Relaxed structures: I4/mmm In(001) on Pmmn CuTe(001)

7 cells of In(001) on 6 of CuTe(001), with [210] along [210]; the film is strained by +2.3% and −2.5% in the plane and +0.6% along its normal. The learned potential PET-MAD placed the film on the substrate, for up to three pairs of terminations. DFT then relaxed up to 6 Å on each side of the interface, with the rest of the substrate held and the rest of the film rigid, and the same atoms of each slab alone.

The interface (Cu24In35Te24), relaxed in r2SCAN+rVV10:
83
Lattice="6.3897 3.9844 0 -6.3897 7.9688 0 0 0 38.4" pbc="T T F"
Te -1.6 3.971 7.672
Te 1.595 3.971 7.672
Te 4.79 3.971 7.672
Te -4.795 7.956 7.672
Te -1.6 7.956 7.672
Te 1.595 7.956 7.672
Cu 1.599 1.978 9.335
Cu -1.596 5.963 9.335
Cu 1.599 5.963 9.335
Cu 4.794 5.963 9.335
Cu -1.596 9.947 9.335
Cu 1.599 9.947 9.335
Cu 0.006 3.976 9.854
Cu 3.2 3.976 9.854
Cu -3.189 7.96 9.854
Cu 0.006 7.96 9.854
Cu 3.2 7.96 9.854
Cu 0.006 11.945 9.854
Te -0.003 1.985 11.507
Te -3.198 5.969 11.507
Te -0.003 5.969 11.507
Te 3.192 5.969 11.507
Te -3.198 9.953 11.507
Te -0.003 9.953 11.507
Te -1.589 3.99 14.594
Te 1.577 3.954 14.598
Te 4.783 3.958 14.6
Te -4.765 7.962 14.625
Te -1.639 7.964 14.619
Te 1.588 7.977 14.596
Cu -1.55 1.981 16.179
Cu -1.552 5.971 16.234
Cu 1.525 5.969 16.175
Cu -1.568 9.956 16.246
Cu 1.551 9.951 16.242
Cu 1.551 1.978 16.255
Cu 3.187 3.976 16.727
Cu 3.185 7.969 16.72
Cu -0.004 3.969 16.762
Cu -3.199 7.967 16.791
Cu -0.018 7.951 16.761
Cu -0.001 11.946 16.763
Te 3.201 2.008 18.432
Te -3.206 5.956 18.415
Te 3.183 5.976 18.358
Te -0.002 9.945 18.443
Te -0.066 1.984 18.457
Te 0.037 5.954 18.457
In 1.406 3.066 21.339
In 5.911 4.085 21.271
In -1.378 4.652 21.316
In 0.524 7.65 21.3
In -2.263 9.205 21.445
In 3.205 5.838 21.518
In -4.089 6.469 21.472
In -4.585 8.75 23.74
In -0.878 2.431 23.774
In 3.683 3.545 23.794
In 0.899 5.289 23.772
In -1.772 6.939 23.75
In 2.748 8.143 23.802
In 0.013 9.841 23.833
In 1.385 3.005 26.184
In 5.949 4.143 26.184
In -1.353 4.712 26.184
In 3.211 5.851 26.184
In -4.091 6.42 26.184
In 0.473 7.558 26.184
In -2.266 9.266 26.184
In -0.898 2.429 28.53
In 3.666 3.568 28.53
In 0.927 5.275 28.53
In -1.811 6.983 28.53
In 2.753 8.121 28.53
In -4.55 8.691 28.53
In 0.014 9.829 28.53
In 1.383 3.001 30.894
In 5.947 4.14 30.894
In -1.355 4.709 30.894
In 3.209 5.847 30.894
In -4.094 6.416 30.894
In 0.47 7.555 30.894
In -2.268 9.262 30.894

The strained slab of I4/mmm In(001) alone (In35), relaxed in r2SCAN+rVV10:
35
Lattice="6.3897 3.9844 0 -6.3897 7.9688 0 0 0 23.04" pbc="T T F"
In 1.385 2.998 6.809
In 5.949 4.136 6.809
In -1.354 4.705 6.809
In 3.21 5.843 6.809
In -4.092 6.413 6.809
In 0.472 7.551 6.809
In -2.267 9.259 6.809
In -0.897 2.427 9.174
In 3.667 3.566 9.174
In 0.929 5.274 9.174
In -1.81 6.981 9.174
In 2.754 8.12 9.174
In -4.548 8.689 9.174
In 0.016 9.827 9.174
In 1.388 2.998 11.52
In 5.952 4.137 11.52
In -1.35 4.706 11.52
In 3.214 5.844 11.52
In -4.089 6.414 11.52
In 0.475 7.552 11.52
In -2.263 9.26 11.52
In -0.896 2.423 13.866
In 3.668 3.561 13.866
In 0.93 5.269 13.866
In -1.808 6.977 13.866
In 2.756 8.115 13.866
In -4.547 8.684 13.866
In 0.017 9.823 13.866
In 1.386 2.995 16.231
In 5.95 4.133 16.231
In -1.352 4.703 16.231
In 3.212 5.841 16.231
In -4.091 6.41 16.231
In 0.473 7.549 16.231
In -2.265 9.256 16.231
